Relaxed structures from a DFT study of the aqueous cleavage of the Si-O bond of Si(OSiH3)2(OCH3)-OSiH3 (a cluster model of SiO2) by OH⁻; 3 further explicit waters

They can include metastable forms and fragments. Learned potentials proposed many of the starting structures.

The reactants' complex (1 C, 19 H, 8 O and 4 Si atoms, charge -1, singlet), relaxed in B3LYP-D4 in a continuum of water:
32
pbc="F F F"
C -0.279 -1.677 2.283
O -0.34 -0.442 1.558
Si 0.738 0.068 0.452
O 0.674 -0.882 -0.862
Si 1.298 -1.157 -2.374
O 2.227 0.057 1.079
Si 3.789 -0.47 1.087
O 0.308 1.577 0.043
Si 0.135 3.101 0.68
O -2.111 -2.19 -0.916
O -1.306 1.437 -2.507
O -3.196 0.17 -1.222
O -2.89 0.859 1.303
H 0.663 -1.746 2.848
H -0.356 -2.533 1.595
H -1.125 -1.698 2.982
H 0.189 -1.554 -3.266
H 1.954 0.075 -2.87
H 2.29 -2.253 -2.281
H 4.674 0.696 1.306
H 4.101 -1.107 -0.215
H 3.962 -1.45 2.183
H -0.158 3.004 2.128
H -0.976 3.762 -0.035
H 1.395 3.85 0.469
H -1.179 -1.956 -0.789
H -2.071 0.957 -2.042
H -0.653 1.561 -1.801
H -4.087 0.197 -1.599
H -2.568 -1.294 -1.056
H -2.041 0.422 1.501
H -3.061 0.617 0.337

The products' complex (1 C, 19 H, 8 O and 4 Si atoms, charge -1, singlet), relaxed in B3LYP-D4 in a continuum of water:
32
pbc="F F F"
C -0.928 2.703 1.414
O 0.039 1.684 1.155
Si -0.246 0.318 0.268
O -0.782 0.806 -1.208
Si -0.643 0.645 -2.835
O -1.513 -0.47 0.957
Si -3.128 -0.758 0.859
O 0.841 -3.012 -0.536
Si -0.669 -3.456 -1.006
O 2.757 2.348 1.358
O 3.166 0.672 -0.898
O 2.624 -0.451 2.436
O 1.068 -0.562 0.211
H -1.783 2.297 1.977
H -0.446 3.489 2.012
H -1.296 3.144 0.473
H 0.443 -0.304 -3.177
H -0.342 1.971 -3.427
H -1.925 0.146 -3.389
H -3.465 -1.828 1.826
H -3.887 0.47 1.198
H -3.498 -1.191 -0.511
H -1.587 -3.644 0.15
H -0.555 -4.743 -1.734
H -1.278 -2.436 -1.902
H 3.06 1.863 0.559
H 3.931 0.082 -0.833
H 2.032 -0.574 1.65
H 2.401 0.149 -0.525
H 2.865 0.491 2.361
H 0.957 -2.047 -0.226
H 1.786 2.198 1.343

An intermediate (1 C, 19 H, 8 O and 4 Si atoms, charge -1, singlet), relaxed in B3LYP-D4 in a continuum of water:
32
pbc="F F F"
C -0.649 -1.387 -1.787
O -0.811 -0.434 -0.745
Si 0.426 0.373 0.088
O 1.526 -1.012 -0.087
Si 2.954 -1.155 -0.861
O 1.491 1.333 -0.791
Si 1.496 2.936 -1.146
O -0.674 1.717 0.352
Si -2.159 2.003 -0.251
O 0.578 0.251 1.775
O 0.357 -3.172 1.245
O -1.687 -0.073 3.242
O -2.227 -1.905 1.187
H 0.052 -1.025 -2.555
H -0.283 -2.352 -1.404
H -1.632 -1.542 -2.257
H 4.013 -0.276 -0.294
H 2.86 -0.884 -2.319
H 3.407 -2.564 -0.696
H 2.719 3.185 -1.95
H 0.321 3.343 -1.956
H 1.561 3.78 0.073
H -2.545 3.383 0.157
H -3.196 1.082 0.288
H -2.225 1.953 -1.736
H -0.566 -2.842 1.289
H 0.828 -2.462 0.753
H 1.186 -0.458 2.031
H -0.86 0.142 2.739
H -2.232 0.726 3.182
H -2.171 -1.311 1.968
H -1.858 -1.353 0.463
